Relaxed point defects in La2SrAl2O7 (Cmcm)

Each is one defect in a periodic cell, named by the atoms that it adds and removes. Nearby atoms may have rearranged, and its site needn't be the most stable one. Unless it was free, the lattice is the bulk crystal's, which may come from another functional.

Al in place of one O atom (Al17La16O55Sr8, charge -3), loosely relaxed in r2SCAN:
96
Lattice="0 0 10.6807 2.668 -10.0503 5.3404 10.6722 0 5.3404" pbc="T T T"
O 1.294 -3.143 2.682
Al 2.656 -3.113 4.016
La 5.339 -1.353 4.044
O 2.607 -1.176 4.033
O 2.605 -5.028 4.062
O 3.939 -6.87 5.346
O 1.314 -3.131 5.337
O 6.665 -3.164 5.353
O 4.001 -3.147 5.351
O 5.102 -8.809 6.678
La 2.657 -8.666 6.681
Al 5.253 -6.917 6.675
La 2.655 -4.997 6.676
O 5.31 -5.029 6.672
La 8.003 -4.986 6.672
Al 5.327 -3.132 6.675
Al 10.664 -3.148 6.676
Sr 2.663 -1.34 6.674
Sr 8.011 -1.348 6.676
O 5.34 -1.069 6.673
O 10.635 -1.071 6.675
O 3.941 -6.866 8.006
O 6.621 -6.862 8.049
O 9.397 -6.91 8.046
O 4.002 -3.151 8.002
O 6.663 -3.166 8
O 9.36 -3.163 8.005
O 1.314 -3.134 8.012
O 2.674 -9.001 9.349
Sr 10.627 -8.769 9.293
Sr 5.37 -8.743 9.303
Al 2.66 -6.93 9.339
La 10.68 -5.071 9.35
O 2.608 -5.029 9.297
La 5.329 -5.041 9.35
O 8.068 -5.038 9.289
Al 2.656 -3.115 9.335
Al 8.015 -3.133 9.338
La 10.676 -1.395 9.34
La 5.329 -1.349 9.292
O 2.604 -1.179 9.31
O 8.073 -1.207 9.316
Al 8.011 -6.915 9.404
O 7.988 -8.849 9.545
O 3.972 -3.27 10.637
O 6.689 -3.313 10.641
O 12.006 -6.982 10.684
O 3.99 -6.932 10.673
O 9.34 -6.85 10.709
O 6.682 -6.825 10.706
O 9.386 -3.162 10.67
O 1.292 -3.141 10.667
O 5.386 -8.88 12.02
O 10.605 -8.915 12.014
La 2.682 -8.658 12.016
La 8.008 -8.649 12.015
Al 10.672 -6.971 12.015
Al 5.338 -6.948 12.016
O 5.268 -5.07 12.011
La 2.681 -4.985 12.016
La 8.004 -4.991 12.014
O 10.743 -5.04 12.013
Al 5.331 -3.227 12.017
Al 10.696 -3.146 12.014
Sr 2.568 -1.312 12.014
Sr 8.127 -1.32 12.02
O 10.711 -1.069 12.01
Al 5.367 -0.794 12.008
O 12.005 -6.979 13.347
O 6.683 -6.82 13.325
O 9.341 -6.849 13.323
O 3.989 -6.929 13.358
O 3.973 -3.28 13.397
O 6.692 -3.321 13.393
O 9.387 -3.165 13.361
O 7.988 -8.85 14.48
Al 8.011 -6.917 14.628
O 2.673 -9.002 14.686
Sr 10.627 -8.772 14.738
Sr 5.372 -8.74 14.728
Al 2.66 -6.929 14.693
La 10.68 -5.075 14.681
La 5.329 -5.041 14.682
Al 8.018 -3.136 14.694
La 10.678 -1.397 14.683
O 8.076 -1.21 14.717
O 8.07 -5.039 14.752
O 6.623 -6.867 15.982
O 9.393 -6.915 15.989
O 12.06 -6.871 16.018
O 9.363 -3.158 16.025
O 10.957 -8.833 17.358
La 7.982 -8.315 17.361
Al 10.753 -6.942 17.356
O 10.685 -5.044 17.353
O 12.061 -6.869 18.693

Al in place of one O atom (Al17La16O55Sr8, charge +2, atomic moments summing to 0.4 μB), loosely relaxed in r2SCAN:
96
Lattice="0 0 10.6807 2.668 -10.0503 5.3404 10.6722 0 5.3404" pbc="T T T"
O 1.309 -3.152 2.66
O 2.831 -4.933 3.872
Al 2.657 -3.036 4.01
O 2.491 -1.158 4.032
La 5.462 -1.341 4.207
O 3.964 -6.882 5.335
O 1.328 -3.215 5.333
O 6.666 -3.197 5.343
O 4.045 -3.081 5.304
O 5.213 -8.84 6.674
La 2.602 -8.611 6.676
Al 5.279 -6.962 6.675
La 2.66 -4.983 6.674
O 5.284 -5.046 6.676
La 8.022 -4.993 6.674
Al 5.338 -3.183 6.676
Al 10.622 -3.187 6.674
Sr 2.65 -1.335 6.674
Sr 8.051 -1.343 6.674
O 5.4 -1.067 6.676
O 10.527 -1.032 6.674
O 9.33 -6.973 8
O 3.963 -6.883 8.015
O 6.678 -6.901 8.003
O 1.331 -3.215 8.015
O 6.667 -3.198 8.006
O 9.359 -3.13 8.023
O 4.047 -3.081 8.05
La 5.462 -1.343 9.148
O 2.608 -8.993 9.32
Sr 5.337 -8.749 9.333
Sr 10.682 -8.715 9.342
La 5.359 -5.135 9.288
O 8.102 -5.052 9.305
La 10.679 -5.057 9.34
Al 8.028 -3.16 9.344
Al 2.657 -3.034 9.341
O 2.491 -1.155 9.315
O 7.997 -8.97 9.389
Al 2.688 -6.932 9.365
Al 8.023 -6.939 9.36
La 10.641 -1.388 9.386
O 7.925 -1.205 9.362
O 2.833 -4.932 9.48
O 3.982 -7.042 10.686
O 6.695 -6.858 10.695
O 9.337 -6.945 10.693
O 12.044 -6.818 10.671
O 6.699 -3.332 10.671
O 1.307 -3.151 10.688
O 9.376 -3.127 10.668
O 4.171 -2.693 10.803
O 5.461 -8.923 12.018
O 10.757 -8.866 12.018
La 2.647 -8.678 12.016
La 7.984 -8.632 12.014
Al 5.318 -7.022 12.016
Al 10.685 -6.948 12.015
O 5.11 -5.142 12.015
La 8.136 -5.068 12.014
La 2.592 -5.05 12.017
O 10.622 -5.045 12.015
Al 5.535 -3.488 12.016
Al 10.689 -3.147 12.015
Al 4.677 -1.36 12.021
Sr 8.068 -1.372 12.014
Sr 2.152 -1.216 12.012
O 10.701 -1.098 12.013
O 4.176 -2.701 13.234
O 3.98 -7.04 13.343
O 6.693 -6.857 13.338
O 9.336 -6.945 13.337
O 12.043 -6.817 13.362
O 6.703 -3.331 13.358
O 9.378 -3.127 13.364
O 7.995 -8.971 14.644
La 10.642 -1.385 14.643
O 2.609 -8.991 14.713
Sr 5.336 -8.747 14.7
Sr 10.683 -8.716 14.694
Al 2.688 -6.932 14.667
Al 8.022 -6.938 14.672
La 5.358 -5.135 14.746
O 8.102 -5.052 14.725
La 10.678 -5.056 14.69
Al 8.028 -3.159 14.686
O 7.926 -1.204 14.667
O 9.33 -6.972 16.03
O 6.68 -6.899 16.03
O 12.036 -6.871 16.028
O 9.358 -3.129 16.009
O 10.772 -8.905 17.358
La 7.976 -8.495 17.355
Al 10.682 -6.977 17.355
O 10.618 -5.06 17.355
O 12.034 -6.871 18.685

Al in place of one O atom (Al17La16O55Sr8, charge +4, atomic moments summing to 0.5 μB), loosely relaxed in r2SCAN:
96
Lattice="0 0 10.6807 2.668 -10.0503 5.3404 10.6722 0 5.3404" pbc="T T T"
Sr 2.132 -0.882 1.992
O 1.19 -3.02 2.853
O 2.656 -4.987 3.916
Al 2.58 -3.116 4.084
La 5.33 -1.368 4.098
O 2.807 -1.194 4.176
O 4.108 -3.227 5.173
O 3.959 -6.882 5.349
O 6.733 -3.131 5.363
O 1.348 -3.147 5.452
La 2.666 -5.069 6.608
O 5.392 -5.066 6.638
Al 5.361 -3.196 6.629
Sr 8.036 -1.357 6.65
O 5.325 -1.101 6.606
O 10.554 -1.094 6.628
O 5.299 -8.808 6.676
La 2.575 -8.623 6.66
Al 5.331 -6.956 6.682
La 8.028 -5.021 6.668
Al 10.69 -3.123 6.748
Sr 2.673 -1.335 6.663
O 3.975 -3.217 7.92
O 3.986 -6.862 8.016
O 6.706 -6.928 7.991
O 9.34 -6.868 7.991
O 6.625 -3.168 8.022
O 9.301 -3.204 7.988
O 1.196 -3.046 8.125
Al 2.611 -3.211 9.127
La 5.544 -1.297 9.145
O 2.73 -9.039 9.281
O 8.029 -9.001 9.307
Sr 10.658 -8.72 9.324
Al 2.679 -6.945 9.343
Al 8.017 -6.945 9.326
La 5.383 -5.122 9.287
La 10.667 -5.078 9.331
Al 7.988 -3.177 9.332
Sr 5.36 -8.646 9.436
O 2.626 -4.999 9.393
O 7.962 -5.044 9.369
O 8.033 -1.193 9.351
La 10.483 -1.409 9.485
O 3.056 -1.331 9.552
O 6.695 -6.96 10.691
O 3.98 -6.925 10.702
O 9.318 -6.913 10.686
O 12.024 -6.909 10.662
O 9.343 -3.192 10.667
O 6.622 -3.128 10.678
O 1.824 -2.926 10.92
Al 3.552 -2.199 11.098
O 4.929 -1.101 11.618
O 5.311 -8.926 12.044
O 10.672 -8.89 12.009
La 2.7 -8.7 12.027
La 8.025 -8.655 12
Al 5.347 -6.99 12.037
Al 10.672 -6.961 12.005
La 2.638 -5.135 12.047
O 5.349 -5.062 12.017
La 8.07 -5.078 12.005
O 10.698 -5.05 12.037
Al 10.644 -3.158 12.05
Sr 8.008 -1.347 12.036
O 10.604 -1.083 12.005
Al 5.521 -3.291 12.073
O 3.83 -2.977 12.788
O 6.706 -6.949 13.329
O 9.337 -6.898 13.338
O 12.047 -6.926 13.328
O 9.286 -3.177 13.321
O 4.008 -6.943 13.362
O 6.57 -3.037 13.439
O 8.066 -8.957 14.631
O 2.695 -9 14.704
Sr 5.365 -8.765 14.718
Sr 10.686 -8.707 14.68
Al 2.676 -6.962 14.665
Al 8.012 -6.951 14.668
La 5.38 -5.16 14.733
La 10.617 -5.13 14.669
O 7.968 -5.024 14.672
Al 8.02 -3.128 14.69
La 10.553 -1.356 14.709
O 8.096 -1.179 14.703
O 6.691 -6.961 16.005
O 12.03 -7.005 16.012
O 9.321 -6.883 16.028
O 9.533 -3.198 15.955
O 10.564 -8.932 17.347
La 7.983 -8.661 17.315
Al 10.676 -6.999 17.347
O 10.82 -5.009 17.328
O 12.044 -6.989 18.658

Al in place of one O atom (Al17La16O55Sr8, charge -2, atomic moments summing to 0.5 μB), loosely relaxed in r2SCAN:
96
Lattice="0 0 10.6807 2.668 -10.0503 5.3404 10.6722 0 5.3404" pbc="T T T"
O 1.296 -3.16 2.68
Al 2.663 -3.11 4.013
O 2.597 -1.175 4.019
O 2.633 -5.022 4.066
La 5.338 -1.361 4.07
O 3.949 -6.889 5.347
O 6.663 -3.164 5.349
O 1.318 -3.129 5.336
O 4.008 -3.124 5.349
O 5.131 -8.814 6.694
La 2.659 -8.66 6.686
Al 5.258 -6.92 6.682
La 2.651 -4.994 6.679
O 5.302 -5.033 6.661
La 8.011 -4.966 6.675
Al 5.329 -3.15 6.668
Al 10.663 -3.147 6.672
Sr 2.669 -1.339 6.671
Sr 8.006 -1.342 6.668
O 5.352 -1.062 6.675
O 10.632 -1.067 6.692
O 3.945 -6.864 8.012
O 9.374 -6.911 8.035
O 6.633 -6.85 8.043
O 1.317 -3.169 8.015
O 6.662 -3.175 8
O 9.361 -3.158 8.005
O 4.008 -3.142 8.004
La 5.338 -1.341 9.215
O 2.656 -8.999 9.332
Sr 5.363 -8.733 9.317
Sr 10.641 -8.749 9.312
O 8.065 -5.025 9.319
Al 2.664 -3.097 9.346
Al 8.014 -3.119 9.343
La 10.675 -1.394 9.337
O 2.565 -1.17 9.291
O 8.06 -1.197 9.302
Al 2.666 -6.924 9.352
Al 8.012 -6.91 9.391
La 10.681 -5.069 9.352
O 2.671 -5.011 9.365
La 5.328 -5.04 9.356
O 7.99 -8.88 9.481
O 3.986 -6.981 10.681
O 12.013 -6.97 10.692
O 6.688 -6.853 10.703
O 9.339 -6.885 10.702
O 6.685 -3.273 10.661
O 1.295 -3.138 10.67
O 4 -3.15 10.665
O 9.387 -3.136 10.665
O 5.403 -8.888 12.039
O 10.64 -8.907 12.03
La 2.674 -8.663 12.025
La 8.003 -8.649 12.01
Al 5.335 -6.964 12.017
Al 10.675 -6.968 12.017
O 5.238 -5.092 11.968
La 2.671 -4.992 12.018
La 8.027 -5.001 12.006
O 10.713 -5.043 11.988
Al 5.347 -3.282 12.036
Al 10.696 -3.151 12.011
Sr 2.529 -1.318 12.013
Sr 8.153 -1.332 12.011
O 10.73 -1.079 12.027
Al 5.342 -0.841 11.964
O 9.339 -6.853 13.324
O 6.683 -6.797 13.331
O 3.985 -6.94 13.36
O 12.017 -6.929 13.351
O 3.997 -3.259 13.392
O 6.685 -3.348 13.386
O 9.384 -3.16 13.36
O 7.98 -8.856 14.468
Al 8.015 -6.913 14.638
O 2.662 -8.998 14.683
Sr 10.631 -8.759 14.729
Sr 5.372 -8.737 14.724
Al 2.661 -6.927 14.697
La 5.324 -5.057 14.694
La 10.68 -5.073 14.686
Al 8.014 -3.132 14.69
La 10.681 -1.397 14.675
O 8.027 -1.204 14.686
O 8.094 -5.033 14.774
O 9.373 -6.951 16.004
O 6.642 -6.877 16.001
O 12.05 -6.881 16.024
O 9.362 -3.118 16.021
O 10.655 -5.044 17.332
O 10.937 -8.848 17.38
La 7.955 -8.363 17.364
Al 10.732 -6.948 17.358
O 12.051 -6.853 18.695

Al in place of one Sr atom (Al17La16O56Sr7, charge +1), loosely relaxed in r2SCAN:
96
Lattice="0 0 10.6807 2.668 -10.0503 5.3404 10.6722 0 5.3404" pbc="T T T"
O 1.264 -3.139 2.693
O 2.715 -1.181 3.845
O 2.651 -5.03 3.964
Al 2.662 -3.073 3.992
La 5.248 -1.377 3.965
O 4.095 -3.179 5.204
O 3.967 -6.888 5.349
O 1.348 -3.126 5.339
O 6.666 -3.052 5.393
O 5.306 -8.9 6.644
La 2.615 -4.962 6.627
Al 5.3 -3.126 6.65
La 2.685 -8.663 6.67
Al 5.321 -6.963 6.682
O 5.307 -5.012 6.724
La 8.019 -4.994 6.666
Al 10.668 -3.103 6.663
Sr 8.032 -1.334 6.678
O 10.646 -1.07 6.662
O 5.084 -1.057 6.79
Al 3.285 -1.159 7.32
O 3.79 -2.947 7.767
O 4.003 -6.949 8.023
O 6.693 -6.935 7.996
O 9.327 -6.886 8.004
O 9.298 -3.156 7.979
O 1.222 -3.158 8.086
O 6.533 -3.101 8.077
O 2.779 -1.125 9.095
O 8.018 -8.979 9.345
Sr 10.662 -8.705 9.339
Al 2.686 -6.94 9.341
Al 7.997 -6.937 9.346
La 5.355 -5.08 9.322
La 10.675 -5.051 9.337
O 2.738 -5.006 9.324
Al 2.654 -3.106 9.301
Al 8.011 -3.105 9.348
O 7.992 -1.157 9.341
O 2.674 -9.005 9.36
Sr 5.339 -8.788 9.381
O 7.934 -5.023 9.35
La 10.722 -1.393 9.386
La 5.481 -1.345 9.465
O 4.089 -3.084 10.533
O 9.391 -3.166 10.628
O 4.015 -7.008 10.733
O 6.641 -7.001 10.707
O 9.29 -6.888 10.697
O 12.01 -6.944 10.667
O 1.371 -3.068 10.677
O 6.705 -3.112 10.725
O 10.598 -8.895 12.022
La 2.685 -8.738 12.01
La 8.022 -8.63 12.012
Al 10.672 -6.952 12.007
Al 5.339 -6.769 12.013
La 2.621 -4.989 12.021
O 5.351 -4.989 11.978
La 8.058 -4.954 12.016
O 10.694 -5.037 11.993
Al 5.331 -3.117 12.001
Al 10.698 -3.083 12.007
Sr 2.665 -1.331 12.002
Sr 8.006 -1.332 12.038
O 5.325 -1.05 12.005
O 10.535 -1.099 12.028
O 5.416 -9.612 12.103
O 4.035 -6.977 13.318
O 6.667 -6.984 13.299
O 12.042 -6.93 13.324
O 3.965 -3.167 13.254
O 9.297 -3.181 13.322
O 9.314 -6.871 13.352
O 6.584 -3.092 13.409
La 10.621 -1.387 14.634
O 2.687 -8.986 14.673
O 8.028 -8.949 14.708
Sr 5.338 -8.695 14.695
Sr 10.691 -8.692 14.685
Al 2.667 -6.943 14.671
Al 7.992 -6.915 14.689
La 5.32 -5.024 14.707
O 7.923 -5.005 14.685
La 10.666 -5.046 14.665
Al 7.977 -3.078 14.69
O 8.072 -1.149 14.684
O 6.669 -6.896 16.028
O 9.307 -6.877 16.037
O 12.043 -6.909 16.007
O 9.382 -3.163 15.975
O 10.654 -8.881 17.338
Al 10.69 -6.952 17.344
O 10.715 -5.026 17.333
La 8.005 -8.636 17.355
O 12.058 -6.945 18.648
